Relaxed surfaces of B5CN4 (R3m)

Miller indices refer to the conventional cell with roughly a = 2.6 Å, c = 63.9 Å. A slab's termination, or an adsorbate's site, needn't be the most stable one. Unless it was free, the lattice is the bulk crystal's, which may come from another functional.

A (11-20) slab (80 B, 16 C and 64 N atoms), relaxed in r2SCAN with the first 80 atoms held:
160
Lattice="4.4252 0 0 1.4751 21.2859 0 0 0 22.1222" pbc="T T F"
C 4.425 1.633 9.145
C 1.475 2.127 9.145
B 1.475 3.705 9.145
B 2.95 4.672 9.145
N 2.95 6.185 9.145
B 4.425 6.717 9.145
N 4.425 8.27 9.145
B 1.475 8.799 9.145
N 1.475 10.351 9.145
B 2.95 10.88 9.145
N 2.95 12.433 9.145
B 4.425 12.962 9.145
N 4.425 14.514 9.145
B 1.475 15.043 9.145
N 1.475 16.596 9.145
B 2.95 17.124 9.145
N 2.95 18.677 9.145
B 4.425 19.204 9.145
N 4.425 20.758 9.145
B 1.475 21.277 9.145
C 2.213 1.633 10.422
C 3.688 2.127 10.422
B 3.688 3.705 10.422
B 0.738 4.672 10.422
N 0.738 6.185 10.422
B 2.213 6.717 10.422
N 2.213 8.27 10.422
B 3.688 8.799 10.422
N 3.688 10.351 10.422
B 5.163 10.88 10.422
N 5.163 12.433 10.422
B 2.213 12.962 10.422
N 2.213 14.514 10.422
B 3.688 15.043 10.422
N 3.688 16.596 10.422
B 5.163 17.124 10.422
N 5.163 18.677 10.422
B 2.213 19.204 10.422
N 2.213 20.758 10.422
B 3.688 21.277 10.422
C 4.425 1.633 11.7
C 1.475 2.127 11.7
B 1.475 3.705 11.7
B 2.95 4.672 11.7
N 2.95 6.185 11.7
B 4.425 6.717 11.7
N 4.425 8.27 11.7
B 1.475 8.799 11.7
N 1.475 10.351 11.7
B 2.95 10.88 11.7
N 2.95 12.433 11.7
B 4.425 12.962 11.7
N 4.425 14.514 11.7
B 1.475 15.043 11.7
N 1.475 16.596 11.7
B 2.95 17.124 11.7
N 2.95 18.677 11.7
B 4.425 19.204 11.7
N 4.425 20.758 11.7
B 1.475 21.277 11.7
C 2.213 1.633 12.977
C 3.688 2.127 12.977
B 3.688 3.705 12.977
B 0.738 4.672 12.977
N 0.738 6.185 12.977
B 2.213 6.717 12.977
N 2.213 8.27 12.977
B 3.688 8.799 12.977
N 3.688 10.351 12.977
B 5.163 10.88 12.977
N 5.163 12.433 12.977
B 2.213 12.962 12.977
N 2.213 14.514 12.977
B 3.688 15.043 12.977
N 3.688 16.596 12.977
B 5.163 17.124 12.977
N 5.163 18.677 12.977
B 2.213 19.204 12.977
N 2.213 20.758 12.977
B 3.688 21.277 12.977
B 2.85 4.849 6.622
N 2.986 6.244 6.573
N 4.477 8.288 6.582
N 1.532 10.338 6.589
N 3.004 12.408 6.589
N 4.476 14.482 6.589
N 1.525 16.556 6.587
N 3.004 18.628 6.582
N 4.499 20.694 6.561
B 4.28 0.036 6.831
C 0.116 1.603 6.803
C 1.359 2.228 6.831
B 4.271 6.892 6.79
B 1.335 8.931 6.804
B 2.81 10.996 6.801
B 4.282 13.069 6.8
B 1.33 15.143 6.799
B 2.806 17.216 6.797
B 4.286 19.283 6.794
B 1.677 3.722 6.866
B 3.518 3.761 7.728
B 0.552 4.675 7.693
C 2.236 1.56 7.844
C 3.619 2.185 7.809
N 0.72 6.189 7.806
B 2.189 6.726 7.805
N 2.222 8.272 7.838
B 3.681 8.815 7.818
N 3.706 10.35 7.836
B 5.161 10.889 7.813
N 5.182 12.426 7.833
B 2.21 12.965 7.811
N 2.231 14.502 7.832
B 3.684 15.042 7.811
N 3.705 16.578 7.832
B 5.158 17.117 7.812
N 5.181 18.652 7.831
B 2.211 19.181 7.813
N 2.241 20.711 7.828
B 3.693 21.266 7.832
C 4.449 1.56 14.278
C 1.406 2.185 14.314
N 2.933 6.189 14.316
B 4.401 6.726 14.317
N 4.435 8.272 14.284
B 1.468 8.815 14.304
N 1.493 10.35 14.286
B 2.948 10.889 14.309
N 2.969 12.426 14.289
B 4.422 12.965 14.311
N 4.443 14.502 14.29
B 1.471 15.042 14.311
N 1.492 16.578 14.29
B 2.945 17.117 14.311
N 2.968 18.652 14.291
B 4.423 19.181 14.309
N 4.453 20.711 14.294
B 1.481 21.266 14.291
B 1.305 3.761 14.394
B 2.765 4.675 14.429
B 2.067 0.036 15.292
C 2.328 1.603 15.319
C 3.572 2.228 15.291
B 3.89 3.722 15.257
B 2.059 6.892 15.332
B 3.547 8.931 15.319
B 5.023 10.996 15.321
B 2.07 13.069 15.322
B 3.543 15.143 15.323
B 5.018 17.216 15.325
B 2.073 19.283 15.329
B 0.638 4.849 15.5
N 0.774 6.244 15.549
N 2.264 8.288 15.54
N 3.745 10.338 15.533
N 5.217 12.408 15.533
N 2.264 14.482 15.534
N 3.738 16.556 15.535
N 5.217 18.628 15.54
N 2.286 20.694 15.561

A (1 0 -1 40) slab (80 B, 16 C and 64 N atoms), relaxed in r2SCAN with the first 80 atoms held:
160
Lattice="2.5549 0 0 0 36.379 0 0 0 22.5949" pbc="T T F"
B 0 18.777 9.179
N 1.277 21.457 9.246
B 0 22.366 9.247
N 1.277 25.069 9.282
B 0 25.976 9.285
N 1.277 28.679 9.32
B 0 29.587 9.323
B 0 0.428 9.4
N 1.277 3.131 9.435
B 0 4.038 9.438
N 1.277 32.29 9.359
B 0 33.197 9.361
N 1.277 35.9 9.397
N 1.277 6.742 9.473
B 0 7.648 9.477
N 1.277 10.352 9.512
B 0 11.253 9.523
C 1.277 14.008 9.486
C 0 14.895 9.517
B 1.277 17.613 9.532
B 1.277 20.571 10.474
N 0 23.251 10.541
B 1.277 24.16 10.541
N 0 26.863 10.577
B 1.277 27.771 10.579
N 0 30.474 10.615
B 1.277 31.381 10.618
N 0 1.315 10.691
B 1.277 2.223 10.694
N 0 4.926 10.73
B 1.277 5.833 10.733
N 0 34.084 10.653
B 1.277 34.991 10.656
N 0 8.536 10.768
B 1.277 9.442 10.772
N 0 12.146 10.806
B 1.277 13.048 10.817
C 0 15.803 10.78
C 1.277 16.69 10.812
B 0 19.407 10.826
B 0 22.365 11.769
N 1.277 25.045 11.836
B 0 25.955 11.836
N 1.277 28.657 11.872
B 0 29.565 11.874
N 1.277 32.268 11.91
B 0 33.175 11.912
N 1.277 35.878 11.948
B 0 0.407 11.95
N 1.277 3.11 11.986
B 0 4.017 11.989
N 1.277 6.72 12.024
B 0 7.627 12.027
N 1.277 10.33 12.062
B 0 11.237 12.067
N 1.277 13.94 12.101
B 0 14.842 12.112
C 1.277 17.597 12.075
C 0 18.484 12.106
B 1.277 21.202 12.121
B 1.277 24.16 13.063
N 0 26.84 13.13
B 1.277 27.749 13.131
N 0 1.294 13.242
B 1.277 2.201 13.245
N 0 30.452 13.166
B 1.277 31.359 13.169
N 0 34.062 13.204
B 1.277 34.97 13.207
N 0 4.904 13.281
B 1.277 5.811 13.283
N 0 8.514 13.319
B 1.277 9.421 13.322
N 0 12.125 13.357
B 1.277 13.031 13.361
N 0 15.735 13.396
B 1.277 16.636 13.407
C 0 19.391 13.37
C 1.277 20.278 13.401
B 0 22.996 13.416
B 0 15.302 6.665
N 1.277 17.848 6.663
N 1.277 21.537 6.693
N 1.277 25.156 6.728
N 1.277 28.765 6.767
N 1.277 32.376 6.804
N 1.277 35.987 6.842
N 1.277 3.218 6.88
N 1.277 6.807 6.908
B 0 18.465 6.941
B 0 22.194 6.907
B 0 25.816 6.944
C 1.277 10.552 7.047
B 0 29.428 6.982
B 0 33.04 7.021
B 0 0.271 7.059
B 0 3.881 7.098
B 0 7.466 7.137
B 1.277 14.393 7.078
B 1.277 16.39 7.103
C 0 11.245 7.197
N 0 19.655 7.903
B 1.277 20.533 7.863
N 0 23.297 7.946
B 1.277 24.174 7.929
N 0 26.909 7.987
B 1.277 27.79 7.973
N 0 30.519 8.023
B 1.277 31.402 8.012
N 0 1.362 8.1
B 1.277 2.244 8.089
N 0 4.968 8.142
B 1.277 5.849 8.132
C 0 12.372 8.092
N 0 34.13 8.061
B 1.277 35.013 8.05
N 0 8.547 8.183
B 1.277 9.413 8.152
C 1.277 13.201 8.18
B 0 15.867 8.252
B 0 26.007 14.403
N 1.277 28.595 14.455
B 0 29.501 14.505
N 1.277 32.262 14.499
B 0 33.143 14.532
N 1.277 35.876 14.533
B 0 0.377 14.566
N 1.277 3.107 14.572
B 0 3.987 14.603
N 1.277 6.718 14.61
B 0 7.597 14.641
N 1.277 10.328 14.649
B 0 11.207 14.679
N 1.277 13.937 14.688
B 0 14.817 14.712
N 1.277 17.549 14.734
B 0 18.424 14.729
C 1.277 21.219 14.704
C 0 22.069 14.715
B 1.277 27.503 15.513
B 1.277 31.136 15.504
B 1.277 1.994 15.589
B 1.277 5.604 15.627
C 0 23.267 15.627
B 1.277 25.49 15.598
B 1.277 34.763 15.551
B 1.277 9.214 15.666
B 1.277 12.824 15.704
B 1.277 16.431 15.741
N 0 30.465 15.701
N 0 1.327 15.793
N 0 4.938 15.832
B 1.277 20.04 15.788
C 1.277 23.928 15.833
N 0 34.096 15.755
N 0 8.548 15.871
N 0 12.159 15.91
N 0 15.77 15.948
N 0 19.394 15.978
B 0 26.604 15.971

A (11-23) slab (80 B, 16 C and 64 N atoms), relaxed in r2SCAN with the first 60 atoms held:
160
Lattice="4.4252 0 0 -0.7375 21.3242 0 0 0 23.2868" pbc="T T F"
N 0 14.182 9.788
B 1.475 14.71 9.82
N 1.475 16.26 9.913
B 2.95 16.787 9.944
N 2.95 18.338 10.037
B 0 18.863 10.069
N 0 20.415 10.162
B 1.475 20.933 10.193
C 2.213 1.248 10.291
C 3.688 1.74 10.321
B 3.688 3.316 10.415
B 0.738 4.281 10.473
N 0.738 5.792 10.564
B 2.213 6.322 10.596
N 2.213 7.872 10.689
B 3.688 8.4 10.721
N 3.688 9.95 10.814
B 0.738 10.478 10.845
N 0.738 12.028 10.938
B 2.213 12.556 10.97
N 2.213 14.106 11.063
B 3.688 14.633 11.095
N 3.688 16.183 11.188
B 0.738 16.711 11.219
N 0.738 18.261 11.312
B 2.213 18.787 11.344
N 2.213 20.338 11.437
B 3.688 20.856 11.468
C 0 1.171 11.567
C 1.475 1.664 11.596
B 1.475 3.239 11.691
B 2.95 4.204 11.749
N 2.95 5.715 11.839
B 0 6.246 11.871
N 0 7.796 11.964
B 1.475 8.324 11.996
N 1.475 9.874 12.089
B 2.95 10.401 12.121
N 2.95 11.951 12.214
B 0 12.479 12.245
N 0 14.029 12.338
B 1.475 14.557 12.37
N 1.475 16.107 12.463
B 2.95 16.634 12.495
N 2.95 18.185 12.588
B 0 18.71 12.619
N 0 20.262 12.712
B 1.475 20.78 12.743
C 2.213 1.095 12.842
C 3.688 1.587 12.871
B 3.688 3.163 12.966
B 0.738 4.128 13.024
N 0.738 5.638 13.114
B 2.213 6.169 13.146
N 2.213 7.719 13.239
B 3.688 8.247 13.271
N 3.688 9.797 13.364
B 0.738 10.325 13.396
N 0.738 11.875 13.489
B 2.213 12.403 13.52
B 2.917 4.378 6.836
N 3.037 5.853 6.788
N 0.068 7.989 6.885
B -0.115 6.536 7.012
N 1.523 10.111 6.993
B 1.337 8.669 7.121
N 2.996 12.211 7.114
B 1.61 3.169 7.186
B 2.799 10.775 7.238
N 0.05 14.3 7.236
B 4.145 3.385 7.412
B -0.15 12.867 7.362
N 1.53 16.389 7.358
B 1.329 14.957 7.483
N 3.009 18.483 7.477
B 2.808 17.049 7.608
N 0.057 20.59 7.578
C 2.264 1.658 7.739
B -0.14 19.15 7.725
B 1.287 21.294 7.826
C 3.678 2.034 7.965
N 0.822 5.883 8.021
B 2.265 6.422 7.988
N 2.251 7.982 8.104
B 3.694 8.528 8.107
B 0.877 4.383 8.207
N 3.707 10.076 8.222
B 0.732 10.62 8.231
N 0.752 12.165 8.351
B 2.205 12.707 8.357
N 2.23 14.251 8.473
B 3.684 14.793 8.48
N 3.708 16.337 8.595
B 0.736 16.883 8.601
N 0.758 18.43 8.712
B 2.204 18.989 8.707
N 2.221 20.56 8.807
B 3.691 21.071 8.875
C 0.045 1.371 9.009
B 3.33 4.313 9.065
C 1.51 1.903 9.155
N 3.028 5.847 9.283
B 0.027 6.417 9.347
B 1.806 3.463 9.367
N 0.013 7.955 9.423
B 1.48 8.471 9.456
N 1.477 10.024 9.541
B 2.946 10.548 9.58
N 2.948 12.104 9.665
B -0.006 12.629 9.705
N 2.212 13.953 13.612
B 3.683 14.478 13.626
N 3.686 16.026 13.734
B 0.732 16.55 13.749
N 0.736 18.095 13.863
B 2.207 18.621 13.873
N 2.211 20.161 13.997
B 3.678 20.702 13.973
C 0.016 0.96 14.085
C 1.444 1.524 14.104
B 1.274 3.087 14.296
N 2.946 5.567 14.466
B -0.015 6.091 14.487
N 0.014 7.643 14.55
B 2.749 4.044 14.619
B 1.47 8.188 14.596
N 1.495 9.722 14.669
B 2.951 10.255 14.723
N 2.97 11.791 14.796
B -0.001 12.325 14.848
N 0.018 13.862 14.916
B 1.471 14.395 14.971
N 1.493 15.93 15.041
B 2.947 16.461 15.094
B 3.948 3.088 15.154
N 2.971 17.997 15.17
B 0.003 18.522 15.215
N 0.034 20.066 15.307
B 1.484 20.592 15.322
C 2.281 0.999 15.388
C 3.713 1.524 15.371
B 0.871 4.151 15.466
B 2.083 6.229 15.505
B 3.555 8.248 15.616
N 0.814 5.539 15.669
B 0.601 10.304 15.74
N 2.27 7.606 15.804
N 3.75 9.64 15.914
B 2.071 12.368 15.865
N 0.793 11.701 16.038
B 3.543 14.433 15.984
B 0.593 16.493 16.108
N 2.264 13.768 16.16
B 2.068 18.547 16.232
N 3.738 15.833 16.284
B 3.526 20.568 16.334
C 1.371 1.144 16.431
N 0.791 17.895 16.413
C 0.124 0.818 16.468
N 2.268 19.958 16.549

A (11-26) slab (90 B, 18 C and 72 N atoms), relaxed in r2SCAN with the first 69 atoms held:
180
Lattice="4.4252 0 0 1.4751 21.4386 0 0 0 25.3057" pbc="T T F"
N 1.475 15.869 10.548
N 0.738 5.38 10.575
B 2.213 5.908 10.639
B 2.95 16.393 10.611
N 2.213 7.449 10.824
N 2.95 17.935 10.796
B 3.688 7.975 10.887
B 4.425 18.458 10.859
N 4.425 20.001 11.044
N 3.688 9.516 11.072
B 0.738 10.041 11.135
B 1.475 20.516 11.106
C 4.425 0.708 11.301
N 5.163 11.583 11.32
C 1.475 1.198 11.36
B 2.213 12.108 11.383
B 1.475 2.765 11.548
N 2.213 13.65 11.568
B 3.688 14.175 11.631
B 2.95 3.725 11.663
N 2.95 5.228 11.844
N 3.688 15.716 11.816
B 4.425 5.756 11.907
B 5.163 16.241 11.879
N 4.425 7.297 12.092
N 5.163 17.783 12.064
B 2.213 18.306 12.127
B 1.475 7.823 12.155
N 1.475 9.364 12.34
N 2.213 19.849 12.312
B 2.95 9.889 12.403
B 3.688 20.364 12.374
C 2.213 0.556 12.57
C 3.688 1.046 12.628
N 2.95 11.431 12.588
B 4.425 11.956 12.651
B 3.688 2.613 12.817
N 4.425 13.497 12.836
B 0.738 3.573 12.932
B 1.475 14.022 12.899
N 0.738 5.075 13.112
N 1.475 15.564 13.084
B 2.95 16.089 13.147
B 2.213 5.603 13.176
N 2.95 17.631 13.333
N 2.213 7.145 13.361
B 3.688 7.67 13.424
B 4.425 18.154 13.395
N 3.688 9.212 13.609
N 4.425 19.697 13.581
B 1.475 20.212 13.642
B 0.738 9.737 13.672
C 4.425 0.404 13.838
C 1.475 0.894 13.897
N 5.163 11.279 13.857
B 2.213 11.804 13.92
B 1.475 2.461 14.085
N 2.213 13.345 14.105
B 2.95 3.42 14.2
B 3.688 13.87 14.168
N 2.95 4.923 14.381
B 4.425 5.451 14.444
N 3.688 15.412 14.353
B 5.163 15.936 14.416
N 4.425 6.993 14.629
N 5.163 17.478 14.601
B 1.475 7.518 14.692
B 2.213 18.001 14.664
N 2.213 19.545 14.849
B 3.207 4.452 6.735
N 3.067 5.813 6.784
N 4.513 7.882 7.035
B 4.351 6.459 7.093
B 3.923 3.208 7.34
B 1.358 8.521 7.323
N 1.538 9.95 7.273
N 3.003 12.016 7.517
B 2.813 10.587 7.56
C 3.655 1.71 7.706
C 2.396 1.346 7.752
B 4.281 12.647 7.806
N 4.475 14.076 7.762
N 0.794 5.67 8.045
N 1.524 16.138 8.005
B 2.243 6.206 8.085
B 1.329 14.707 8.052
B 0.624 4.122 8.215
N 2.996 18.2 8.245
N 2.253 7.751 8.258
B 3.698 8.303 8.305
B 2.802 16.769 8.292
N 3.713 9.826 8.503
B 0.739 10.364 8.546
B 4.269 18.831 8.535
N 4.482 20.269 8.482
C 4.486 0.989 8.743
C 1.496 1.517 8.838
N 5.182 11.888 8.753
B 2.208 12.426 8.794
B 5.757 20.849 8.801
B 3.289 4.056 8.999
N 2.229 13.95 9.001
B 3.681 14.487 9.039
B 1.742 3.12 9.193
N 3.704 16.013 9.242
N 2.997 5.565 9.3
B 5.156 16.55 9.283
B 4.441 6.124 9.413
N 5.175 18.077 9.484
B 2.204 18.607 9.536
N 4.438 7.64 9.566
B 1.482 8.143 9.641
N 2.23 20.128 9.731
N 1.482 9.681 9.809
B 3.684 20.67 9.827
B 2.95 10.201 9.886
C 2.241 0.799 10.058
C 3.669 1.362 10.119
B 0.501 3.901 10.116
N 2.951 11.742 10.057
B 4.421 12.264 10.132
B 3.429 2.927 10.281
N 4.424 13.806 10.304
B 1.47 14.329 10.379
N 1.476 9.068 14.875
B 2.947 9.594 14.927
B 3.684 20.067 14.88
C 2.262 0.21 15.018
C 3.687 0.777 15.136
N 2.949 11.14 15.122
B 4.42 11.664 15.175
B 3.575 2.341 15.351
N 4.423 13.209 15.373
B 1.469 13.733 15.424
N 1.468 15.28 15.627
N 0.75 4.746 15.741
B 2.938 15.805 15.676
B 0.597 3.217 15.786
B 2.226 5.242 15.829
N 2.237 6.821 15.944
N 2.932 17.352 15.882
B 4.4 17.872 15.911
B 3.685 7.372 16.022
N 4.398 19.41 16.081
B 1.453 19.944 16.094
N 3.707 8.913 16.17
C 0.046 0.114 16.265
B 1.795 2.226 16.328
B 0.736 9.442 16.264
C 1.487 0.664 16.43
N 0.756 10.98 16.423
B 2.209 11.511 16.513
N 2.229 13.05 16.676
B 4.29 5.334 16.83
B 3.681 13.582 16.767
N 3.698 15.124 16.933
B 3.185 3.133 16.975
N 3.047 4.618 16.98
B 1.344 7.368 17.03
B 5.146 15.657 17.022
N 4.486 6.716 17.174
N 5.154 17.204 17.192
B 2.812 9.43 17.271
B 2.16 17.744 17.282
N 1.536 8.754 17.404
N 2.135 19.307 17.415
C 3.753 21.341 17.354
B 4.282 11.496 17.522
B 3.55 19.806 17.487
C 3.658 0.204 17.735
N 3.005 10.815 17.653
B 3.657 1.765 17.765
B 1.329 13.567 17.773
N 4.478 12.882 17.905
B 2.794 15.649 18.025
N 1.522 14.957 18.157
B 4.245 17.744 18.27
B 5.524 19.971 18.256
N 2.979 17.049 18.409
N 4.398 19.179 18.606
